Relaxed structures from a DFT study of a Si dangling bond (backed by three O) near the interface of SiO2 on Si(001) (model 3)

They can include metastable forms and reference structures, such as a clean host or a free molecule. Learned potentials proposed many of the starting structures, and made any amorphous part.

A periodic cell (H5O69Si133, net moment 1 μB), relaxed in HSE06:
207
Lattice="10.8886 0 0 0 10.8886 0 0.5359 0.1607 30.0152" pbc="T T T"
O 2.822 8.182 0.181
O 8.319 2.703 0.277
Si 4.41 4.113 0.643
Si 1.668 7.091 0.628
Si 1.296 1.275 0.731
Si 3.939 9.304 0.651
Si 7.25 1.558 0.792
Si 7.466 7.375 0.804
Si 9.152 9.101 0.772
Si 9.435 3.77 0.856
Si 2.833 5.41 1.87
Si 2.829 0.019 1.991
Si 8.329 5.513 1.997
Si 0.099 8.199 1.988
Si 5.585 8.204 1.967
Si 5.674 2.767 2.068
Si 8.302 10.842 2.117
Si 0.051 2.608 2.188
Si 4.228 1.38 3.341
Si 1.496 4.08 3.333
Si 4.229 6.759 3.284
Si 6.982 4.157 3.415
Si 9.721 6.786 3.396
Si 1.459 9.558 3.367
Si 6.845 9.562 3.427
Si 9.635 1.263 3.534
Si 2.859 2.733 4.704
Si 0.171 5.427 4.748
Si 5.562 5.464 4.738
Si 2.857 8.147 4.652
Si 8.283 8.163 4.702
Si 5.534 0.039 4.776
Si 8.295 2.733 4.77
Si 0.147 10.841 4.829
Si 1.506 1.372 6.1
Si 6.918 1.389 6.119
Si 4.211 4.09 6.086
Si 9.685 4.072 6.105
Si 1.524 6.809 6.077
Si 6.933 6.819 6.092
Si 4.177 9.514 6.072
Si 9.632 9.491 6.12
Si 8.301 5.437 7.432
Si 0.132 8.139 7.44
Si 5.561 8.182 7.442
Si 2.84 10.88 7.446
Si 0.14 2.712 7.47
Si 5.564 2.744 7.46
Si 2.865 5.452 7.455
Si 8.286 10.895 7.456
Si 4.2 1.369 8.785
Si 9.651 1.357 8.831
Si 1.505 4.077 8.809
Si 6.945 4.091 8.812
Si 4.22 6.817 8.825
Si 9.668 6.78 8.795
Si 1.471 9.52 8.8
Si 6.91 9.546 8.81
Si 8.286 8.148 10.114
Si 2.871 2.723 10.165
Si 8.287 2.727 10.189
Si 11.025 5.421 10.155
Si 5.595 5.452 10.17
Si 2.837 8.181 10.172
Si 5.545 10.927 10.154
Si 11.015 10.871 10.174
Si 1.514 1.349 11.509
Si 6.874 1.394 11.543
Si 4.243 4.084 11.528
Si 9.672 4.085 11.538
Si 1.497 6.769 11.514
Si 6.959 6.812 11.525
Si 9.621 9.491 11.485
Si 4.185 9.585 11.516
Si 11.055 2.705 12.846
Si 10.955 8.086 12.822
Si 5.574 8.218 12.803
Si 8.211 10.835 12.799
Si 2.907 5.447 12.88
Si 8.317 5.451 12.908
Si 2.846 10.921 12.938
Si 5.557 2.771 12.977
Si 9.596 1.31 14.051
Si 1.427 9.434 14.119
Si 1.558 4.051 14.21
Si 4.277 6.888 14.193
Si 6.879 9.519 14.242
Si 6.962 4.159 14.329
Si 9.653 6.79 14.317
Si 4.195 1.406 14.37
Si 10.873 10.747 15.372
Si 8.373 2.673 15.504
Si 2.813 8.172 15.507
Si 11.098 5.389 15.563
Si 5.758 5.757 15.64
Si 8.243 8.182 15.63
Si 3.033 2.969 15.743
Si 5.577 10.898 15.66
O 1.045 0.867 16.108
Si 10.102 3.648 16.75
Si 4.207 4.625 16.848
Si 7.262 1.152 16.901
Si 1.782 6.557 16.869
Si 4.003 9.626 16.876
Si 9.386 9.75 16.88
Si 0.807 2.009 17.228
O 2.321 2.602 17.228
Si 6.9 7.124 17.252
O 3.003 5.604 17.402
O 8.338 10.906 17.407
H 3.093 10.559 17.594
O 5.009 4.008 18.121
H 9.688 4.042 18.108
O 6.745 2.003 18.193
O 1.054 7.199 18.174
O 9.981 8.986 18.202
Si 5.369 8.533 18.38
O 11.175 1.247 18.554
Si 6.3 3.403 18.866
O 7.544 4.452 18.898
O 9.545 6.441 18.945
Si 10.606 7.676 18.93
Si 7.975 6.014 19.127
O 5.98 9.811 19.233
O 4.764 7.517 19.528
Si 10.909 1.24 20.142
O 5.827 3.112 20.366
O 11.042 8.131 20.418
O 9.324 1.177 20.518
O 4.665 0.778 20.749
O 0.66 2.598 20.699
O 7.714 6.301 20.718
Si 5.65 10.391 20.715
O 0.693 10.771 20.731
O 3.25 2.939 21.025
Si 4.565 7.662 21.134
Si 4.715 2.325 21.223
O 1.599 4.951 21.418
Si 10.932 9.431 21.371
O 7.038 10.874 21.359
O 3.045 7.248 21.484
O 4.917 9.196 21.535
Si 8.592 0.235 21.626
Si 1.782 3.333 21.584
O 9.353 9.698 21.624
O 5.529 6.689 21.979
Si 7.016 6.1 22.171
Si 2.334 6.067 22.325
O 6.967 4.546 22.638
O 5.221 2.498 22.752
O 0.782 9.16 22.771
O 8.741 0.923 23.069
O 1.525 2.815 23.087
O 3.474 5.25 23.13
O 1.34 6.697 23.422
O 7.736 6.937 23.358
Si 6.198 3.479 23.593
H 1.966 3.23 23.832
Si 0.666 8.064 23.946
O 10.025 7.749 24.265
O 7.211 2.549 24.434
Si 8.09 1.195 24.511
O 5.321 4.317 24.664
Si 3.92 5.104 24.662
Si 8.59 7.212 24.704
O 7.182 10.802 24.951
O 2.735 4.212 25.328
O 4.072 6.552 25.341
O 1.367 8.616 25.275
O 9.32 1.439 25.529
O 8.742 5.819 25.531
O 7.948 8.36 25.658
O 5.438 8.818 25.75
Si 6.882 9.548 25.939
O 0.764 2.679 26.18
Si 4.547 7.642 26.438
Si 2.145 9.429 26.442
Si 2.038 3.56 26.63
Si 10.158 2.229 26.651
O 9.364 3.608 26.992
Si 8.982 5.187 27.001
O 3.239 8.369 27.064
O 3.135 2.618 27.342
O 5.321 4.132 27.436
O 6.926 10.167 27.443
O 1.632 4.761 27.617
O 5.398 6.814 27.55
O 1.076 9.935 27.559
O 10.197 6.018 27.71
O 5.375 1.431 27.773
O 7.615 5.366 27.836
O 10.346 1.176 27.875
Si 4.581 2.812 28.03
Si 6.034 5.433 28.113
Si 6.157 0.215 28.516
Si 0.583 5.514 28.581
Si 11.021 10.763 28.583
O 9.923 9.745 29.213
O 1.387 6.704 29.319
O 5.11 10.177 29.333
H 7.721 7.29 29.388
O 7.217 0.913 29.508
O 4.412 3.121 29.611
O 10.902 4.446 29.64
O 5.779 5.346 29.718
H 2.387 2.378 29.776
O 0.97 0.347 29.875

A periodic cell (H11O138Si266, charge +1), relaxed in HSE06:
415
Lattice="10.8886 10.8886 0 -10.8886 10.8886 0 0.5359 0.1607 30.0152" pbc="T T T"
O 2.807 8.205 0.146
O -8.065 8.183 0.173
O -2.558 2.71 0.264
O -2.561 13.582 0.267
Si 1.665 7.1 0.608
Si -6.949 9.303 0.648
Si 3.94 9.312 0.644
Si -6.478 14.995 0.643
Si 4.414 15 0.643
Si 1.671 17.98 0.625
Si -9.593 12.16 0.725
Si 1.316 12.189 0.75
Si -3.434 7.365 0.807
Si -1.744 9.088 0.79
Si -3.638 12.446 0.788
Si 7.263 12.453 0.79
Si -3.424 18.262 0.796
Si -1.733 19.989 0.761
Si -1.453 3.777 0.866
Si -1.456 14.661 0.853
Si 2.83 5.412 1.854
Si 2.836 16.298 1.868
Si -2.567 5.51 2.008
Si -5.308 8.203 1.97
Si 0.098 8.193 1.99
Si 5.584 8.204 1.959
Si -8.058 10.908 1.988
Si 2.838 10.911 1.996
Si -2.564 16.4 1.996
Si 0.097 19.089 1.983
Si -2.587 10.844 2.119
Si 8.312 10.843 2.11
Si -5.214 13.649 2.068
Si 5.68 13.653 2.066
Si 0.059 2.611 2.183
Si 0.051 13.508 2.193
Si 1.497 4.084 3.325
Si -6.662 6.757 3.283
Si 4.224 6.763 3.272
Si -6.661 12.266 3.338
Si 4.236 12.272 3.343
Si 1.5 14.974 3.333
Si -3.913 4.156 3.421
Si -1.169 6.781 3.399
Si -9.431 9.559 3.361
Si -4.044 9.561 3.426
Si 1.461 9.559 3.363
Si 6.847 9.567 3.417
Si -3.911 15.046 3.411
Si -1.166 17.673 3.39
Si -1.251 12.154 3.532
Si 9.641 12.155 3.528
Si 0.174 5.425 4.748
Si -5.33 5.466 4.742
Si -8.034 8.149 4.651
Si 2.857 8.148 4.651
Si -2.604 8.165 4.705
Si -8.028 13.624 4.7
Si 2.861 13.623 4.705
Si 0.171 16.317 4.747
Si -5.332 16.355 4.731
Si -2.605 19.053 4.696
Si -2.592 2.733 4.769
Si 0.147 10.842 4.827
Si -5.354 10.929 4.776
Si 5.539 10.927 4.775
Si -2.596 13.624 4.768
Si 0.149 21.732 4.826
Si -1.203 4.071 6.103
Si -3.955 6.82 6.091
Si 1.525 6.809 6.075
Si -6.711 9.516 6.068
Si -1.255 9.493 6.12
Si 4.18 9.516 6.067
Si -9.383 12.262 6.095
Si -3.972 12.279 6.117
Si 1.507 12.26 6.097
Si 6.92 12.278 6.118
Si -6.678 14.981 6.081
Si -1.204 14.961 6.101
Si 4.211 14.98 6.087
Si -3.958 17.71 6.083
Si 1.524 17.698 6.075
Si -1.256 20.381 6.115
Si -2.585 5.438 7.431
Si 0.134 8.14 7.441
Si -5.327 8.185 7.442
Si 5.562 8.183 7.44
Si -8.047 10.882 7.444
Si 2.841 10.88 7.444
Si -2.589 16.328 7.428
Si 0.132 19.029 7.439
Si 0.142 2.712 7.47
Si 2.866 5.454 7.456
Si -2.602 10.896 7.457
Si 8.288 10.894 7.457
Si -5.324 13.635 7.459
Si 0.14 13.601 7.468
Si 5.566 13.633 7.46
Si 2.864 16.343 7.457
Si 1.506 4.079 8.807
Si -1.22 6.781 8.793
Si 4.222 6.819 8.822
Si -3.978 9.548 8.809
Si 1.473 9.521 8.797
Si 6.911 9.547 8.808
Si -1.237 12.248 8.829
Si 9.653 12.247 8.829
Si -6.688 12.26 8.782
Si 4.201 12.258 8.782
Si -3.943 14.982 8.808
Si 1.505 14.967 8.807
Si 6.946 14.981 8.809
Si -1.222 17.67 8.79
Si 4.221 17.708 8.823
Si 1.472 20.411 8.796
Si -2.601 8.149 10.116
Si -2.602 19.037 10.115
Si 0.137 5.423 10.156
Si 2.838 8.182 10.173
Si -5.343 10.931 10.155
Si 0.128 10.873 10.172
Si 5.545 10.929 10.154
Si -8.017 13.612 10.166
Si -2.602 13.619 10.189
Si 2.871 13.612 10.165
Si 8.288 13.618 10.19
Si -5.291 16.342 10.171
Si 0.135 16.312 10.155
Si 5.597 16.342 10.17
Si 2.838 19.072 10.172
Si 0.128 21.761 10.173
Si -1.216 4.088 11.537
Si -3.928 6.813 11.524
Si 1.499 6.771 11.514
Si -1.266 9.493 11.484
Si 9.622 9.492 11.483
Si -6.704 9.588 11.513
Si 4.185 9.586 11.514
Si -9.373 12.239 11.507
Si 1.515 12.238 11.506
Si -4.014 12.287 11.542
Si 6.874 12.286 11.54
Si -6.644 14.974 11.526
Si -1.218 14.976 11.537
Si 4.244 14.974 11.524
Si -3.928 17.701 11.524
Si 1.498 17.66 11.512
Si 0.166 2.705 12.846
Si 0.069 8.09 12.825
Si -5.316 8.22 12.803
Si 5.572 8.219 12.803
Si -2.675 10.839 12.799
Si 8.212 10.839 12.797
Si 0.166 13.593 12.845
Si 0.068 18.977 12.824
Si 2.907 5.445 12.883
Si -2.571 5.452 12.909
Si -8.042 10.923 12.938
Si 2.846 10.922 12.938
Si -2.572 16.34 12.91
Si 2.906 16.334 12.88
Si -5.332 13.662 12.982
Si 5.556 13.663 12.979
Si 9.597 12.199 14.049
Si 1.431 9.438 14.12
Si -1.289 12.199 14.053
Si 1.43 20.327 14.117
Si 1.558 4.048 14.211
Si 4.274 6.888 14.191
Si -4.009 9.524 14.238
Si 6.879 9.523 14.237
Si 1.557 14.937 14.208
Si 4.274 17.778 14.188
Si -1.233 6.792 14.314
Si -3.926 15.048 14.331
Si 6.962 15.048 14.327
Si -1.233 17.679 14.314
Si -6.697 12.297 14.371
Si 4.193 12.297 14.368
Si -0.009 10.753 15.377
Si 10.879 10.754 15.372
Si 2.815 8.175 15.511
Si -2.512 13.56 15.508
Si 8.375 13.561 15.505
Si 2.813 19.062 15.508
Si 0.213 5.391 15.564
Si -5.13 5.762 15.638
Si 5.757 5.76 15.641
Si -2.642 8.191 15.63
Si 8.247 8.19 15.626
Si 0.212 16.276 15.564
Si 3.031 2.97 15.75
Si -5.311 10.9 15.661
Si 5.578 10.902 15.66
Si 3.033 13.86 15.744
O 1.051 0.886 16.091
O 1.053 11.768 16.103
Si -0.788 3.653 16.75
Si -0.785 14.538 16.753
Si 4.207 15.521 16.847
Si 4.206 4.63 16.853
Si 1.783 6.561 16.869
Si -6.887 9.629 16.875
Si 4.005 9.632 16.877
Si -1.5 9.758 16.885
Si 9.389 9.757 16.881
Si -3.629 12.043 16.902
Si 7.262 12.043 16.899
Si 1.782 17.449 16.866
Si 0.806 2.017 17.222
O 2.322 2.608 17.239
Si -3.989 7.132 17.246
Si 6.902 7.132 17.244
Si 0.814 12.906 17.228
O 2.329 13.499 17.235
O 3.002 5.609 17.409
O -2.549 10.912 17.414
O 8.339 10.911 17.409
O 3.004 16.498 17.404
H -7.797 10.564 17.592
H 3.095 10.563 17.597
H -1.2 4.045 18.109
O -5.886 14.901 18.131
H -1.196 14.929 18.114
O 5.007 14.899 18.121
O 1.056 7.206 18.177
O -0.907 8.996 18.214
O -4.147 12.895 18.195
O 6.745 12.896 18.193
O 1.055 18.094 18.172
O -0.909 19.88 18.206
Si -5.522 8.536 18.379
Si 5.375 8.54 18.377
O 0.279 1.241 18.54
O 0.305 12.137 18.559
O -3.346 4.458 18.897
O -1.342 6.446 18.95
Si -0.282 7.679 18.927
Si -4.59 14.296 18.865
Si 6.299 14.296 18.861
O -3.347 15.345 18.897
O -1.342 17.33 18.941
Si -0.283 18.566 18.926
Si -2.916 6.021 19.115
Si -2.914 16.908 19.113
O -4.916 9.817 19.235
O 5.981 9.817 19.238
O -6.122 7.52 19.531
O 4.775 7.522 19.532
Si 0.014 1.238 20.125
Si 0.023 12.137 20.139
O 0.157 8.132 20.424
O -5.056 14.006 20.371
O 5.828 14.008 20.365
O 0.149 19.016 20.418
O -1.564 12.06 20.506
O 9.32 12.072 20.513
O 0.66 2.596 20.681
O -3.179 6.312 20.709
Si -5.244 10.393 20.715
Si 5.648 10.403 20.713
O -10.203 10.772 20.721
O 0.697 10.781 20.744
O 0.65 13.492 20.716
O -3.18 17.2 20.706
O -6.223 11.673 20.763
O 4.659 11.675 20.751
O -7.636 13.833 21.033
O 3.244 13.839 21.016
Si -6.327 7.668 21.134
Si 4.578 7.674 21.133
Si -6.169 13.221 21.226
Si 4.71 13.225 21.216
O 1.601 4.95 21.405
Si 0.037 9.441 21.356
O -3.853 10.873 21.359
O 7.031 10.887 21.366
O 1.587 15.846 21.429
Si 0.036 20.321 21.361
O 3.054 7.256 21.489
O -5.976 9.202 21.539
O 4.913 9.209 21.54
O 3.042 18.144 21.486
Si 1.777 3.326 21.57
O -1.535 9.702 21.634
O 9.345 9.7 21.615
Si -2.301 11.128 21.616
Si 8.59 11.128 21.619
Si 1.781 14.23 21.586
O -5.361 6.7 21.988
O 5.536 6.706 21.994
Si -3.875 6.106 22.158
Si -3.862 17.001 22.161
Si 2.352 6.056 22.301
Si 2.326 16.967 22.328
O -3.917 4.556 22.635
O -3.911 15.449 22.64
O 5.211 13.401 22.748
O 0.767 9.157 22.778
O -5.668 13.407 22.759
O 0.772 20.059 22.765
O 1.503 2.823 23.076
O 3.482 5.248 23.124
O -2.151 11.822 23.058
O 8.746 11.811 23.067
O 1.544 13.705 23.093
O 3.467 16.15 23.132
O -3.133 6.945 23.34
O -3.127 17.837 23.343
O 1.356 6.68 23.42
O 1.333 17.599 23.428
Si -4.68 14.381 23.59
Si 6.195 14.377 23.584
H 1.958 3.224 23.819
H 1.981 14.144 23.827
Si 0.636 8.023 23.89
Si 0.674 18.975 23.95
O -0.85 7.722 24.325
O -0.854 18.67 24.305
O -3.672 13.449 24.438
O 7.208 13.443 24.425
Si -2.8 12.089 24.5
Si 8.091 12.094 24.502
Si 3.923 5.095 24.653
Si -2.322 7.2 24.707
O -5.552 15.23 24.667
O 5.325 15.218 24.66
Si 3.922 16.002 24.66
Si -2.289 18.108 24.697
O -3.704 10.807 24.945
O 7.178 10.81 24.948
O 2.736 4.224 25.329
O 4.042 6.564 25.338
O 1.382 8.606 25.255
O 2.742 15.103 25.327
O 4.071 17.446 25.347
O 1.397 19.543 25.258
O -2.172 5.809 25.53
O -1.559 12.321 25.513
O 9.313 12.337 25.53
O -2.147 16.712 25.522
O 7.912 8.347 25.651
O -2.937 8.367 25.651
O -5.448 8.819 25.746
O 5.414 8.848 25.769
Si -4.011 9.554 25.933
Si 6.89 9.564 25.94
H -8.026 10.608 25.903
O 0.764 2.684 26.176
O 0.786 13.546 26.174
Si -6.342 7.647 26.442
Si 4.613 7.608 26.415
Si -8.729 9.44 26.443
Si 2.041 3.556 26.629
Si -0.72 13.123 26.621
Si 2.053 14.444 26.627
Si -0.729 2.226 26.652
Si 1.893 8.959 26.675
O -1.513 3.61 27.002
Si -1.909 5.183 27.001
O -1.505 14.498 26.967
Si -1.887 16.079 26.987
O -7.643 8.382 27.062
O 3.269 8.353 27.091
O -7.746 13.507 27.33
O 3.152 13.494 27.329
O -3.952 10.168 27.437
O 6.931 10.166 27.445
O -5.553 15.009 27.429
O 5.335 15.025 27.43
O -5.48 6.819 27.548
O 5.426 6.794 27.536
O 1.638 4.766 27.615
O 1.097 9.95 27.56
O 1.638 15.631 27.622
O 1.093 20.835 27.553
O -0.673 6.03 27.672
O -0.672 16.907 27.689
O -0.536 12.05 27.844
O -5.513 12.311 27.768
O 5.385 12.319 27.757
O -3.251 16.24 27.833
O -3.262 5.373 27.85
O 10.355 12.061 27.871
Si -6.303 13.692 28.027
Si 4.596 13.703 28.022
Si -4.826 16.292 28.118
Si 6.04 16.326 28.116
Si -4.727 11.099 28.515
Si 6.164 11.111 28.517
Si 0.584 5.523 28.574
Si 0.102 10.802 28.629
Si 11.03 10.755 28.578
Si 0.591 16.4 28.578
O 1.4 6.763 29.241
O -0.939 9.726 29.211
O 9.928 9.735 29.198
O -5.771 10.171 29.328
O 5.102 10.181 29.314
O 1.398 17.587 29.312
H -3.166 7.292 29.386
H -3.175 18.174 29.381
O -3.661 11.802 29.496
O 7.219 11.809 29.505
O -6.479 14.012 29.601
O 4.424 14.009 29.601
O 0.002 15.337 29.627
O 0.015 4.498 29.658
O -5.1 16.225 29.713
O 5.781 16.236 29.718
H 2.38 2.37 29.759
H 2.4 13.289 29.787
O -9.923 11.229 29.877
O 1.006 11.258 29.855
